Relaxed surfaces of SrMg9Pt2 (I41/amd)

Miller indices refer to the conventional cell with roughly a = 11.7 Å, c = 7.7 Å. A slab's termination, or an adsorbate's site, needn't be the most stable one. Unless it was free, the lattice is the bulk crystal's, which may come from another functional.

A (101) slab with PtSr6 beyond the crystal's formula (36 Mg, 9 Pt and 10 Sr atoms), relaxed in PBEsol:
55
Lattice="9.0818 0 0 1.5937 8.9409 0 0 0 29.7381" pbc="T T F"
Sr 1.006 2.012 7.34
Sr 7.495 5.108 7.34
Sr 3.644 6.855 8.023
Pt 1.1 4.725 8.719
Mg 3.542 3.556 8.87
Mg 9.46 7.333 8.87
Sr 6.707 1.814 9.579
Mg 3.309 0.828 10.002
Mg 6.733 7.583 10.002
Mg 5.295 5.07 10.52
Mg 2.177 8.793 10.52
Mg 1.186 2.891 10.718
Mg 8.392 5.131 10.718
Mg 2.291 5.722 10.944
Pt 4.413 7.499 11.498
Pt 3.843 3 11.626
Pt 8.966 7.727 11.626
Mg 5.232 0.579 12.479
Mg 8.225 1.215 12.669
Mg 6.383 3.414 12.669
Mg 2.26 1.012 12.788
Mg 6.731 6.518 12.788
Mg 4.083 5.339 13.277
Mg 2.229 7.554 13.277
Sr 9.731 4.347 14.062
Mg 4.045 2.622 14.384
Mg 8.629 7.993 14.384
Pt 6.691 1.801 14.869
Mg 0.256 0.98 15.354
Mg 6.347 4.55 15.354
Sr 5.245 8.196 15.676
Mg 3.666 4.989 16.461
Mg 1.811 7.204 16.461
Mg 2.041 2.59 16.95
Mg 8.246 6.025 16.95
Mg 6.999 0.188 17.069
Mg 5.157 2.387 17.069
Mg 8.151 3.023 17.259
Pt 0.458 0.602 18.112
Pt 6.011 4.816 18.112
Pt 1.481 5.044 18.24
Mg 3.604 6.821 18.794
Mg 3.114 0.711 19.02
Mg 6.585 7.412 19.02
Mg 3.718 3.75 19.219
Mg 9.682 7.473 19.219
Mg 0.991 2.774 19.736
Mg 8.243 4.96 19.736
Sr 6.675 1.788 20.16
Mg 0.759 0.046 20.868
Mg 5.516 5.21 20.868
Pt 4.794 7.818 21.019
Sr 2.251 5.688 21.715
Sr 3.295 1.59 22.398
Sr 7.482 7.435 22.398

A (101) slab with Mg2Pt2Sr10 beyond the crystal's formula (74 Mg, 18 Pt and 18 Sr atoms), relaxed in PBEsol:
110
Lattice="9.0818 0 0 -3.1874 17.8818 0 0 0 29.7381" pbc="T T F"
Sr 4.756 2.451 7.333
Sr 2.992 11.208 7.307
Sr -1.046 17.25 7.348
Sr 5.973 6.562 8.046
Mg 0.609 8.416 8.042
Sr 4.185 15.458 8.019
Mg 2.514 6.112 8.73
Pt 1.653 17.617 8.715
Pt 3.209 8.673 8.776
Mg 7.288 0.898 8.861
Mg 5.633 9.856 8.897
Mg 0.913 15.014 8.874
Sr 1.385 2.667 9.596
Sr -0.264 11.559 9.576
Mg 7.064 3.632 9.99
Mg -0.18 5.832 9.979
Mg 5.437 12.586 9.976
Mg -1.8 14.763 10.004
Mg 4.306 4.636 10.458
Mg 7.497 8.369 10.524
Mg 2.71 13.536 10.509
Mg 5.838 17.275 10.524
Mg 4.942 1.573 10.712
Mg -0.139 17.227 10.719
Mg 3.33 10.51 10.754
Mg 4.514 7.718 10.904
Mg 1.549 8.197 10.873
Mg 2.84 16.613 10.939
Pt 6.553 5.932 11.428
Pt 4.957 14.843 11.49
Pt 7.583 1.466 11.632
Pt 2 5.584 11.588
Pt 6.052 10.442 11.608
Pt 0.44 14.636 11.632
Mg -0.09 3.854 12.486
Mg -1.685 12.831 12.471
Mg 1.039 1.041 12.68
Mg 2.913 3.222 12.668
Mg -0.509 9.981 12.687
Mg 1.298 12.199 12.672
Mg 6.013 3.487 12.76
Mg -0.237 6.841 12.787
Mg 4.421 12.397 12.773
Mg -1.804 15.832 12.782
Mg 4.357 5.87 13.223
Mg 6.233 8.071 13.269
Mg 2.784 14.788 13.271
Mg 4.634 17.004 13.289
Sr 4.398 0.122 14.055
Sr 2.831 9.078 14.115
Mg 7.769 1.84 14.39
Mg 1.704 5.41 14.366
Mg 6.211 10.785 14.374
Mg 0.104 14.373 14.382
Pt 1.354 2.669 14.869
Pt -0.24 11.61 14.869
Mg 4.02 3.499 15.348
Mg -0.584 8.848 15.356
Mg 2.391 12.436 15.364
Mg -2.184 17.811 15.372
Sr 5.771 14.143 15.623
Sr 7.391 5.217 15.683
Mg 3.968 6.217 16.449
Mg 5.818 8.433 16.467
Mg 2.369 15.15 16.469
Mg 4.244 17.351 16.515
Mg 5.776 1.852 16.978
Mg 1.324 7.389 16.956
Mg 4.181 10.824 16.965
Mg -0.243 16.38 16.951
Mg -0.206 2.117 17.07
Mg 1.668 4.298 17.058
Mg -1.778 11.022 17.067
Mg 0.028 13.239 17.051
Mg 2.797 1.485 17.252
Mg 1.205 10.39 17.267
Pt 4.206 3.873 18.106
Pt -0.92 8.584 18.107
Pt 2.55 12.779 18.13
Pt -2.48 17.637 18.15
Pt 3.645 8.378 18.248
Pt 2.049 17.289 18.311
Mg 5.762 6.608 18.8
Mg 4.088 15.503 18.834
Mg -2.029 15.024 18.865
Mg 6.847 3.766 19.026
Mg -0.341 5.994 19.019
Mg 5.272 12.71 18.985
Mg 2.764 5.946 19.215
Mg 5.891 9.685 19.23
Mg 1.105 14.852 19.214
Mg 7.483 0.703 19.281
Mg 4.725 1.707 19.749
Mg 1.32 8.457 19.734
Mg 3.165 10.634 19.762
Mg -0.3 17.389 19.759
Sr 1.322 2.671 20.142
Sr -0.216 11.662 20.163
Mg 2.969 13.365 20.841
Mg 4.501 4.441 20.877
Mg -1.393 8.207 20.865
Pt 6.948 5.604 21.023
Pt 5.393 14.548 20.962
Mg -2.994 17.109 21.008
Sr 4.416 7.763 21.719
Mg -1.089 14.805 21.696
Sr 2.628 16.659 21.693
Sr 7.033 2.888 22.405
Sr 0.566 5.971 22.39
Sr 5.61 12.013 22.431

A (101) slab with Mg2PtSr4 beyond the crystal's formula (38 Mg, 9 Pt and 8 Sr atoms), relaxed in PBEsol:
55
Lattice="9.0818 0 0 1.5937 8.9409 0 0 0 29.7381" pbc="T T F"
Sr 7.657 4.915 7.3
Mg 0.909 2.064 8.038
Sr 3.705 7.007 8.042
Mg 3.507 3.526 8.735
Pt 1.107 4.665 8.775
Mg 9.465 7.269 8.888
Sr 6.738 1.784 9.59
Mg 3.317 0.839 9.983
Mg 6.741 7.57 9.964
Mg 5.294 5.025 10.445
Mg 2.163 8.829 10.524
Mg 8.405 5.132 10.748
Mg 1.265 2.948 10.871
Mg 2.297 5.772 10.898
Pt 4.399 7.477 11.416
Pt 3.913 2.956 11.597
Pt 8.949 7.779 11.616
Mg 5.275 0.603 12.478
Mg 8.26 1.238 12.697
Mg 6.415 3.436 12.668
Mg 6.708 6.543 12.747
Mg 2.304 0.955 12.781
Mg 4.08 5.32 13.219
Mg 2.235 7.543 13.276
Sr 9.724 4.381 14.104
Mg 4.039 2.631 14.364
Mg 8.639 7.985 14.382
Pt 6.691 1.801 14.869
Mg 0.262 0.971 15.374
Mg 6.338 4.558 15.356
Sr 5.252 8.162 15.635
Mg 3.66 5 16.462
Mg 1.814 7.223 16.519
Mg 5.123 2.364 17.041
Mg 1.996 2.647 16.957
Mg 8.269 6 16.991
Mg 6.967 0.166 17.07
Mg 8.108 2.999 17.26
Pt 0.388 0.646 18.141
Pt 6.027 4.764 18.122
Pt 1.496 5.066 18.322
Mg 3.598 6.771 18.84
Mg 3.036 0.654 18.867
Mg 6.571 7.411 18.99
Mg 3.731 3.714 19.214
Mg 9.682 7.517 19.293
Mg 0.984 2.763 19.755
Mg 8.235 4.973 19.774
Sr 6.644 1.818 20.148
Mg 5.511 5.274 20.85
Mg 0.794 0.076 21.003
Pt 4.788 7.878 20.963
Mg 3.392 1.538 21.7
Sr 2.189 5.536 21.697
Sr 7.32 7.628 22.438

A (101) slab with Mg4Pt2Sr8 beyond the crystal's formula (76 Mg, 18 Pt and 16 Sr atoms), relaxed in PBEsol:
110
Lattice="9.0818 0 0 -3.1874 17.8818 0 0 0 29.7381" pbc="T T F"
Sr 2.987 11.199 7.301
Sr -0.855 17.454 7.294
Mg 4.656 2.416 8.039
Sr 5.953 6.417 8.037
Mg 0.593 8.397 8.036
Sr 4.254 15.461 8.042
Mg 7.256 0.982 8.761
Mg 2.498 6.12 8.785
Pt 3.181 8.669 8.778
Mg 0.936 15.063 8.849
Pt 1.68 17.686 8.772
Mg 5.626 9.804 8.866
Sr 1.401 2.686 9.608
Sr -0.256 11.554 9.577
Mg 5.451 12.572 9.944
Mg 7.056 3.637 10.004
Mg -0.184 5.829 9.994
Mg -1.788 14.778 9.956
Mg 4.305 4.612 10.493
Mg 7.479 8.355 10.51
Mg 2.702 13.515 10.48
Mg 5.847 17.33 10.461
Mg -0.121 17.214 10.732
Mg 3.352 10.498 10.751
Mg 5.004 1.526 10.87
Mg 4.489 7.679 10.889
Mg 1.529 8.22 10.881
Mg 2.842 16.577 10.91
Pt 6.545 5.93 11.434
Pt 4.951 14.866 11.406
Pt 7.647 1.511 11.615
Pt 2.011 5.595 11.598
Pt 6.061 10.446 11.591
Pt 0.422 14.591 11.61
Mg -0.06 3.852 12.498
Mg -1.671 12.814 12.458
Mg 1.076 1.028 12.678
Mg 2.929 3.226 12.694
Mg -0.516 9.974 12.689
Mg 1.314 12.177 12.672
Mg 4.439 12.419 12.743
Mg -1.822 15.81 12.743
Mg 6.041 3.518 12.786
Mg -0.241 6.843 12.786
Mg 4.634 17.015 13.233
Mg 4.365 5.879 13.251
Mg 6.225 8.085 13.258
Mg 2.792 14.784 13.252
Sr 4.394 0.091 14.09
Sr 2.824 9.071 14.12
Mg 7.779 1.83 14.372
Mg 1.711 5.426 14.378
Mg 6.196 10.789 14.373
Mg 0.108 14.367 14.368
Pt 1.354 2.669 14.869
Pt -0.24 11.61 14.869
Mg 4.01 3.509 15.366
Mg -0.588 8.854 15.37
Mg 2.406 12.432 15.365
Mg -2.192 17.794 15.361
Sr 7.395 5.248 15.648
Sr 5.778 14.149 15.618
Mg 3.968 6.205 16.505
Mg 5.81 8.436 16.486
Mg 2.377 15.135 16.48
Mg 4.237 17.342 16.487
Mg 5.748 1.821 16.952
Mg -0.222 2.113 17.044
Mg 1.342 7.411 16.995
Mg 4.163 10.801 16.995
Mg 0.035 13.247 17.05
Mg -0.239 16.378 16.952
Mg 1.631 4.31 17.06
Mg -1.794 11.044 17.066
Mg 2.767 1.487 17.24
Mg 1.191 10.407 17.28
Pt 4.142 3.828 18.123
Pt -0.903 8.63 18.128
Pt 2.541 12.775 18.147
Pt -2.491 17.626 18.14
Pt 3.651 8.354 18.332
Pt 2.057 17.29 18.304
Mg 5.76 6.644 18.828
Mg 4.112 15.542 18.849
Mg 6.785 3.813 18.868
Mg -2.01 15 18.857
Mg -0.359 6.007 19.006
Mg 5.25 12.723 18.987
Mg 7.484 0.726 19.246
Mg 1.122 14.866 19.228
Mg 2.754 5.891 19.277
Mg 5.899 9.706 19.258
Mg 4.733 1.702 19.734
Mg -0.296 17.392 19.745
Mg 1.308 8.443 19.782
Mg 3.15 10.648 19.795
Sr 1.306 2.653 20.13
Sr -0.224 11.667 20.161
Mg -1.416 8.157 20.89
Mg 2.976 13.417 20.872
Mg 4.533 4.357 20.977
Pt 6.922 5.535 20.966
Pt 5.42 14.551 20.96
Mg -2.978 17.101 20.953
Mg 7.133 2.923 21.699
Sr 4.348 7.76 21.696
Mg -1.073 14.824 21.703
Sr 2.649 16.804 21.701
Sr 0.375 5.767 22.444
Sr 5.615 12.022 22.437

A (101) slab with Mg6Pt2Sr6 beyond the crystal's formula (78 Mg, 18 Pt and 14 Sr atoms), relaxed in PBEsol:
110
Lattice="9.0818 0 0 -3.1874 17.8818 0 0 0 29.7381" pbc="T T F"
Sr 3.014 11.173 7.27
Mg 4.63 2.42 8.042
Sr 5.939 6.426 8.024
Mg 0.606 8.391 8.036
Sr 4.452 15.404 8.042
Mg -0.995 17.365 8.029
Mg 0.948 15.139 8.748
Mg 7.159 0.916 8.827
Mg 2.497 6.107 8.782
Pt 3.199 8.655 8.77
Pt 1.51 17.76 8.83
Mg 5.643 9.804 8.859
Sr 1.395 2.616 9.57
Sr -0.226 11.556 9.576
Mg 5.472 12.553 9.947
Mg 7.059 3.628 9.986
Mg -0.179 5.816 9.98
Mg -1.751 14.756 9.979
Mg 2.69 13.529 10.416
Mg 4.299 4.61 10.487
Mg 7.491 8.352 10.506
Mg 5.868 17.329 10.479
Mg 3.355 10.5 10.732
Mg 2.868 16.592 10.834
Mg 4.986 1.532 10.913
Mg 4.51 7.692 10.889
Mg 1.543 8.215 10.876
Mg -0.077 17.165 10.897
Pt 6.548 5.923 11.418
Pt 4.944 14.87 11.355
Pt 7.671 1.523 11.607
Pt 2.014 5.598 11.6
Pt 6.051 10.424 11.604
Pt 0.417 14.545 11.599
Mg -0.041 3.846 12.48
Mg -1.653 12.777 12.474
Mg 1.09 1.018 12.692
Mg 2.932 3.223 12.69
Mg -0.512 9.961 12.694
Mg 1.333 12.162 12.665
Mg 4.446 12.433 12.722
Mg 6.054 3.525 12.773
Mg -0.236 6.837 12.771
Mg -1.869 15.764 12.763
Mg 4.363 5.876 13.239
Mg 2.777 14.796 13.2
Mg 4.612 17.022 13.22
Mg 6.237 8.069 13.269
Sr 4.411 0.1 14.141
Sr 2.839 9.077 14.107
Mg 7.785 1.831 14.369
Mg 1.717 5.432 14.374
Mg 6.185 10.777 14.38
Mg 0.112 14.365 14.357
Pt 1.354 2.669 14.869
Pt -0.24 11.61 14.869
Mg 4.003 3.508 15.37
Mg -0.592 8.856 15.381
Mg 2.417 12.443 15.358
Mg -2.197 17.789 15.364
Sr 7.378 5.239 15.597
Sr 5.763 14.144 15.631
Mg 3.989 6.199 16.518
Mg 5.825 8.425 16.538
Mg 2.365 15.152 16.469
Mg 4.238 17.345 16.499
Mg 5.735 1.814 16.965
Mg -0.224 2.116 17.048
Mg 1.618 4.321 17.046
Mg 1.388 7.456 16.975
Mg 4.156 10.788 17.016
Mg 0.032 13.259 17.044
Mg -0.245 16.384 16.967
Mg -1.813 11.059 17.074
Mg 2.748 1.493 17.259
Mg 1.172 10.444 17.264
Pt 4.118 3.816 18.132
Pt -0.897 8.675 18.139
Pt 2.551 12.797 18.134
Pt -2.494 17.622 18.138
Pt 2.053 17.297 18.32
Pt 3.658 8.351 18.383
Mg 6.803 3.807 18.825
Mg -0.404 6.055 18.841
Mg 4.092 15.529 18.85
Mg 5.733 6.629 18.904
Mg -2.023 15.006 18.862
Mg 5.247 12.721 19.007
Mg 1.11 14.869 19.232
Mg 7.49 0.729 19.251
Mg 2.734 5.892 19.259
Mg 5.912 9.692 19.322
Mg 4.73 1.711 19.752
Mg 1.27 8.465 19.759
Mg 3.13 10.668 19.791
Mg -0.301 17.405 19.759
Sr 1.312 2.723 20.168
Sr -0.254 11.665 20.163
Mg 4.63 4.423 20.911
Pt 7.091 5.461 20.908
Mg 2.958 13.417 20.879
Mg -1.428 8.082 20.99
Pt 5.403 14.566 20.969
Mg -2.977 17.114 20.956
Mg 7.159 2.919 21.696
Mg 0.515 5.855 21.709
Sr 4.15 7.817 21.696
Mg -1.086 14.83 21.703
Sr 2.662 16.795 21.714
Sr 5.588 12.048 22.469

A (101) slab with Mg10Sr4 beyond the crystal's formula (82 Mg, 16 Pt and 12 Sr atoms), relaxed in PBEsol:
110
Lattice="9.0818 0 0 -3.1874 17.8818 0 0 0 29.7381" pbc="T T F"
Mg 4.925 3.001 8
Sr 6.131 6.439 8.04
Mg 0.672 8.379 8.043
Mg 3.05 11.305 8.049
Sr 4.395 15.161 8.004
Mg -1.573 17.05 7.997
Mg 1.365 17.86 8.11
Mg 7.322 0.973 8.693
Mg 0.79 14.995 8.745
Mg 2.644 6.17 8.797
Pt 3.163 8.781 8.858
Mg 5.601 9.826 8.85
Sr 1.575 2.554 9.462
Sr -0.206 11.511 9.57
Mg 7.166 3.616 10.013
Mg -0.057 5.798 10.026
Mg 5.454 12.516 10.035
Mg -1.818 14.718 10.021
Mg 4.385 4.643 10.532
Mg 7.51 8.356 10.511
Mg 2.654 13.536 10.452
Mg 5.759 17.279 10.484
Mg 4.99 1.556 10.804
Mg 2.797 16.587 10.789
Mg -0.154 17.186 10.815
Mg 4.538 7.666 10.891
Mg 1.562 8.226 10.913
Mg 3.392 10.467 10.924
Pt 4.885 14.849 11.393
Pt 6.645 5.914 11.457
Pt 7.614 1.478 11.613
Pt 6.075 10.413 11.636
Pt 0.392 14.566 11.591
Pt 2.102 5.642 11.655
Mg -0.023 3.846 12.46
Mg -1.638 12.763 12.484
Mg 1.051 1.034 12.642
Mg 2.933 3.223 12.671
Mg -0.483 9.952 12.71
Mg 1.328 12.171 12.681
Mg 6.065 3.497 12.779
Mg -0.188 6.844 12.812
Mg 4.441 12.458 12.788
Mg -1.888 15.779 12.756
Mg 2.739 14.811 13.207
Mg 4.57 17.027 13.211
Mg 4.423 5.864 13.28
Mg 6.275 8.059 13.275
Sr 4.374 0.119 14.06
Sr 2.855 9.034 14.147
Mg 0.092 14.374 14.348
Mg 7.791 1.835 14.369
Mg 1.745 5.41 14.4
Mg 6.196 10.768 14.38
Pt 1.354 2.669 14.869
Pt -0.24 11.61 14.869
Mg -2.225 17.811 15.338
Mg 3.998 3.504 15.369
Mg -0.572 8.847 15.391
Mg 2.405 12.452 15.359
Sr 5.747 14.187 15.591
Sr 7.415 5.22 15.678
Mg 4.031 6.194 16.527
Mg 5.863 8.41 16.531
Mg 2.326 15.162 16.463
Mg 4.179 17.357 16.458
Mg 4.16 10.763 16.95
Mg -0.292 16.377 16.926
Mg 5.724 1.842 16.959
Mg 1.408 7.442 16.982
Mg 0.003 13.269 17.028
Mg -0.225 2.116 17.067
Mg 1.656 4.305 17.096
Mg -1.808 11.05 17.057
Mg 2.73 1.493 17.278
Mg 1.158 10.458 17.254
Pt 4.175 3.861 18.125
Pt -0.872 8.655 18.147
Pt 2.527 12.808 18.102
Pt -2.582 17.578 18.083
Pt 3.717 8.372 18.345
Pt 1.957 17.306 18.281
Mg 5.209 12.754 18.814
Mg -2.042 14.995 18.825
Mg 4.064 15.555 18.847
Mg 6.799 3.783 18.934
Mg -0.326 6.034 18.923
Mg 5.805 6.633 18.949
Mg 7.404 0.696 19.206
Mg 1.092 14.864 19.228
Mg 2.843 5.942 19.255
Mg 5.948 9.685 19.286
Mg 4.623 1.723 19.725
Mg 1.338 8.503 19.718
Mg 3.148 10.705 19.703
Mg -0.423 17.423 19.712
Sr -0.274 11.71 20.168
Sr 1.132 2.785 20.276
Mg 3.001 13.394 20.888
Pt 5.439 14.44 20.88
Mg 5.958 17.051 20.941
Mg 4.466 4.366 21.045
Mg -1.27 8.225 20.993
Mg 7.237 5.36 21.629
Mg 6.864 2.338 21.738
Mg 1.093 6.171 21.741
Sr 4.206 8.06 21.734
Mg 5.551 11.916 21.69
Mg -1.152 14.841 21.695
Sr 2.471 16.782 21.698

A (101) slab with Mg15PtSr3 beyond the crystal's formula (42 Mg, 7 Pt and 6 Sr atoms), relaxed in PBEsol:
55
Lattice="9.0818 0 0 1.5937 8.9409 0 0 0 29.7381" pbc="T T F"
Mg 1.135 1.538 8.031
Mg 7.051 5.318 8.031
Sr 3.943 7.105 8.005
Mg 0.89 4.549 8.116
Mg 3.599 3.509 8.76
Mg 9.424 7.397 8.76
Sr 6.88 1.959 9.48
Mg 3.383 0.89 10.067
Mg 6.807 7.645 10.067
Mg 5.259 5.1 10.525
Mg 2.199 8.753 10.525
Mg 1.224 2.912 10.825
Mg 8.419 5.164 10.825
Mg 2.314 5.741 10.861
Pt 4.447 7.528 11.508
Pt 3.849 3.046 11.64
Pt 9.012 7.726 11.64
Mg 5.29 0.627 12.474
Mg 8.249 1.229 12.662
Mg 6.402 3.435 12.662
Mg 2.286 1.001 12.813
Mg 6.724 6.545 12.813
Mg 4.083 5.352 13.269
Mg 2.241 7.551 13.269
Sr 9.748 4.361 14.069
Mg 4.056 2.64 14.379
Mg 8.649 8 14.379
Pt 6.691 1.801 14.869
Mg 0.245 0.962 15.359
Mg 6.328 4.542 15.359
Sr 5.228 8.182 15.67
Mg 3.653 4.991 16.469
Mg 1.811 7.191 16.469
Mg 2.015 2.601 16.925
Mg 8.252 5.998 16.925
Mg 6.981 0.167 17.077
Mg 5.134 2.373 17.077
Mg 8.093 2.975 17.265
Pt 0.452 0.556 18.098
Pt 5.965 4.817 18.098
Pt 1.447 5.015 18.23
Mg 3.077 0.69 18.913
Mg 3.581 6.802 18.878
Mg 6.557 7.379 18.913
Mg 3.695 3.79 19.213
Mg 9.717 7.443 19.213
Mg 0.917 2.712 19.671
Mg 8.169 4.898 19.671
Sr 6.502 1.643 20.259
Mg 0.702 0.093 20.978
Mg 5.552 5.145 20.978
Mg 5.004 7.994 21.622
Mg 3.166 2.064 21.707
Sr 1.952 5.438 21.733
Mg 7.925 7.225 21.707

A (101) slab with Mg4PtSr2 beyond the crystal's formula (40 Mg, 9 Pt and 6 Sr atoms), relaxed in PBEsol:
55
Lattice="9.0818 0 0 1.5937 8.9409 0 0 0 29.7381" pbc="T T F"
Mg 0.915 2.072 8.025
Mg 7.538 5.008 8.025
Sr 3.878 7.051 8.03
Mg 3.427 3.592 8.799
Pt 0.958 4.605 8.829
Mg 9.476 7.214 8.799
Sr 6.761 1.859 9.561
Mg 3.341 0.869 9.977
Mg 6.779 7.607 9.977
Mg 5.321 5.038 10.461
Mg 2.15 8.825 10.461
Mg 2.334 5.758 10.828
Mg 1.252 2.945 10.902
Mg 8.457 5.186 10.902
Pt 4.396 7.485 11.364
Pt 3.933 2.968 11.6
Pt 8.95 7.821 11.6
Mg 5.31 0.644 12.479
Mg 8.28 1.256 12.689
Mg 6.433 3.46 12.689
Mg 2.323 0.94 12.754
Mg 6.671 6.592 12.754
Mg 4.069 5.332 13.217
Mg 2.219 7.54 13.217
Sr 9.755 4.367 14.142
Mg 4.037 2.643 14.367
Mg 8.648 7.981 14.367
Pt 6.691 1.801 14.869
Mg 0.264 0.959 15.371
Mg 6.328 4.562 15.371
Sr 5.221 8.176 15.596
Mg 3.676 5.003 16.521
Mg 1.826 7.211 16.521
Mg 6.949 0.142 17.049
Mg 5.103 2.346 17.049
Mg 1.978 2.662 16.984
Mg 8.305 5.951 16.984
Mg 8.073 2.958 17.259
Pt 0.368 0.634 18.138
Pt 6.027 4.721 18.138
Pt 1.498 5.058 18.374
Mg 3.049 0.657 18.836
Mg 6.519 7.357 18.836
Mg 3.561 6.785 18.91
Mg 3.745 3.718 19.277
Mg 9.655 7.505 19.277
Mg 0.96 2.733 19.761
Mg 8.197 4.936 19.761
Sr 6.622 1.743 20.177
Mg 0.873 0.01 20.939
Mg 5.5 5.329 20.939
Pt 4.936 7.937 20.909
Mg 3.386 1.53 21.713
Sr 2.016 5.492 21.708
Mg 7.438 7.535 21.713

A (101) slab with Mg5PtSr beyond the crystal's formula (32 Mg, 7 Pt and 4 Sr atoms), relaxed in PBEsol:
43
Lattice="9.0818 0 0 1.5937 8.9409 0 0 0 26.5519" pbc="T T F"
Sr 0.965 4.612 7.932
Mg 8.513 1.408 8.558
Mg 6.624 3.664 8.558
Mg 3.81 2.295 8.882
Mg 8.265 7.819 8.882
Mg 4.336 5.484 9.008
Mg 2.416 7.777 9.008
Mg 5.384 8.312 9.498
Pt 1.629 1.21 10.142
Pt 6.138 1.337 10.083
Pt 6.815 5.862 10.142
Mg 8.38 3.216 10.983
Mg 2.281 3.803 11.01
Mg 9.482 6.049 11.01
Mg 8.4 0.166 11.235
Mg 5.381 3.771 11.235
Mg 3.886 1.314 11.743
Mg 7.314 8.066 11.743
Sr 3.834 7.014 12.395
Mg 1.163 1.718 12.818
Mg 7.233 5.314 12.818
Pt 0.797 4.47 13.276
Mg 3.442 3.627 13.734
Mg 9.512 7.223 13.734
Sr 6.842 1.927 14.157
Mg 3.362 0.875 14.809
Mg 6.789 7.627 14.809
Mg 5.294 5.17 15.316
Mg 2.275 8.775 15.316
Mg 1.193 2.892 15.542
Mg 8.394 5.138 15.542
Mg 2.295 5.725 15.569
Pt 3.861 3.079 16.41
Pt 9.047 7.731 16.41
Pt 4.538 7.604 16.469
Mg 5.291 0.628 17.054
Mg 8.26 1.164 17.544
Mg 6.339 3.457 17.544
Mg 2.41 1.122 17.67
Mg 6.865 6.646 17.67
Mg 4.052 5.277 17.994
Mg 2.162 7.533 17.994
Sr 9.71 4.329 18.619

A (101) slab with Mg2Sr4 beyond the crystal's formula (74 Mg, 16 Pt and 12 Sr atoms), relaxed in PBEsol:
102
Lattice="9.0818 0 0 -3.1874 17.8818 0 0 0 29.7381" pbc="T T F"
Mg 4.642 2.435 8.052
Sr 6.018 6.119 8.135
Sr 4.499 15.299 8.105
Mg -1.016 17.33 8.055
Mg 7.155 0.892 8.825
Mg 0.975 15.177 8.847
Mg 2.434 6.207 8.9
Pt 1.487 17.78 8.851
Sr 1.37 2.599 9.531
Sr 0.009 11.637 9.458
Mg -0.232 5.869 10.047
Mg 5.586 12.314 10.032
Mg -1.753 14.655 9.975
Mg 7.079 3.582 10.065
Mg 7.174 8.511 10.424
Mg 2.763 13.53 10.446
Mg 4.231 4.612 10.504
Mg 5.887 17.298 10.489
Mg 3.343 10.489 10.588
Mg 1.259 8.39 10.697
Mg 2.927 16.665 10.848
Mg 4.92 1.563 10.912
Mg -0.075 17.133 10.922
Mg 4.314 7.676 10.952
Pt 6.459 5.965 11.353
Pt 4.973 14.827 11.373
Pt 7.614 1.457 11.64
Pt 1.99 5.779 11.646
Pt 0.413 14.494 11.588
Pt 5.749 10.293 11.819
Mg -0.049 3.852 12.502
Mg -1.686 12.764 12.504
Mg -0.669 9.99 12.637
Mg 1.28 12.13 12.637
Mg 1.088 1.022 12.677
Mg 2.875 3.28 12.682
Mg 6.035 3.527 12.791
Mg -0.3 6.891 12.756
Mg 4.398 12.438 12.773
Mg -1.851 15.731 12.766
Mg 2.735 14.804 13.164
Mg 4.333 5.841 13.267
Mg 6.177 8.025 13.324
Mg 4.642 16.976 13.255
Sr 2.796 9.074 13.948
Sr 4.431 0.134 14.113
Mg 7.8 1.824 14.369
Mg 1.665 5.469 14.394
Mg 0.108 14.346 14.382
Mg 6.152 10.779 14.45
Pt 1.354 2.669 14.869
Pt -0.24 11.61 14.869
Mg 2.45 12.442 15.288
Mg -2.145 17.751 15.344
Mg 3.989 3.515 15.369
Mg -0.588 8.874 15.357
Sr 7.358 5.205 15.625
Sr 5.806 14.147 15.79
Mg 2.424 15.196 16.414
Mg 3.96 6.245 16.483
Mg 4.268 17.379 16.472
Mg 5.866 8.417 16.574
Mg 5.754 1.812 16.947
Mg 1.371 7.49 16.972
Mg 4.204 10.783 16.966
Mg -0.181 16.329 16.983
Mg -0.168 2.059 17.056
Mg 1.619 4.317 17.061
Mg -1.761 11.09 17.101
Mg 0.189 13.231 17.101
Mg 2.756 1.486 17.236
Mg 1.206 10.457 17.234
Pt 2.853 12.927 17.919
Pt 4.175 3.882 18.098
Pt -0.893 8.727 18.15
Pt -2.47 17.442 18.092
Pt 3.629 8.394 18.365
Pt 2.142 17.256 18.386
Mg 6.869 3.776 18.826
Mg -0.405 6.088 18.816
Mg 4.287 15.545 18.787
Mg 5.674 6.556 18.89
Mg -1.739 14.831 19.041
Mg 7.558 0.727 19.234
Mg 2.714 5.923 19.249
Mg 5.258 12.732 19.151
Mg 5.839 9.69 19.292
Mg 1.428 14.71 19.315
Mg 4.71 1.757 19.673
Mg 3.016 10.906 19.706
Mg -0.248 17.352 19.691
Mg 1.273 8.566 19.763
Sr 1.337 2.74 20.207
Sr -0.489 11.584 20.28
Mg -2.915 17.014 20.838
Mg 4.634 4.447 20.913
Pt 7.114 5.441 20.887
Mg 7.627 8.043 20.891
Sr 4.102 7.921 21.633
Sr 2.583 17.102 21.603
Mg 7.147 2.904 21.686
Mg 0.536 5.891 21.683
